Relaxed structures: Fm-3m Ag(100) on I4/mmm Ba3In2O6(001)

2 cells of Ag(100) on 1 of Ba3In2O6(001), with [010] along [010]; the film is strained by +2.7% and +2.7% in the plane and −3.7% along its normal. The learned potential PET-MAD placed the film on the substrate, for up to three pairs of terminations. DFT then relaxed up to 6 Å on each side of the interface, with the rest of the substrate held and the rest of the film rigid, and the same atoms of each slab alone.

The interface (Ag12Ba9In6O18), relaxed in r2SCAN+rVV10:
45
Lattice="4.1927 0 0 0 4.1927 0 0 0 56" pbc="T T F"
O 2.092 2.101 6.787
Ba 0.002 4.19 7.108
In 2.096 2.098 8.846
O 2.096 0.001 9.246
O 4.192 2.096 9.244
Ba 4.192 4.191 11.055
O 2.096 0 12.868
O 0 2.096 12.868
In 2.096 2.096 13.262
Ba 0 0 15.007
O 2.096 2.096 15.345
O 0 0 17.553
Ba 2.096 2.096 17.89
In 0 0 19.635
O 2.096 0 20.029
O 0 2.096 20.029
Ba 2.096 2.096 21.835
O 2.096 0 23.641
O 0 2.096 23.641
In 0 0 24.035
Ba 2.096 2.096 25.779
O 0 0 26.117
O 2.096 2.096 28.325
Ba 0 0 28.663
In 2.096 2.096 30.407
O 2.096 0 30.801
O 0 2.096 30.801
Ba 0 4.191 32.593
O 0.001 2.094 34.412
O 2.097 4.19 34.412
In 2.097 2.093 34.786
Ba 4.191 4.19 36.499
O 2.103 2.091 36.859
Ag 2.106 2.087 39.249
Ag 0.011 4.183 39.648
Ag 0.011 2.086 41.42
Ag 2.107 4.183 41.42
Ag 2.107 2.086 43.354
Ag 0.011 4.182 43.358
Ag 0.011 2.086 45.332
Ag 2.107 4.182 45.332
Ag 2.104 2.085 47.306
Ag 0.008 4.181 47.306
Ag 0.006 2.086 49.229
Ag 2.103 4.183 49.229

The strained slab of Fm-3m Ag(100) alone (Ag12), relaxed in r2SCAN+rVV10:
12
Lattice="4.1927 0 0 0 4.1927 0 0 0 23.04" pbc="T T F"
Ag 2.109 2.084 6.653
Ag 0.013 4.18 6.653
Ag 0.013 2.084 8.584
Ag 2.11 4.18 8.584
Ag 2.11 2.083 10.523
Ag 0.014 4.18 10.523
Ag 0.015 2.083 12.5
Ag 2.111 4.179 12.5
Ag 2.108 2.082 14.474
Ag 0.011 4.178 14.474
Ag 0.01 2.084 16.398
Ag 2.107 4.18 16.398
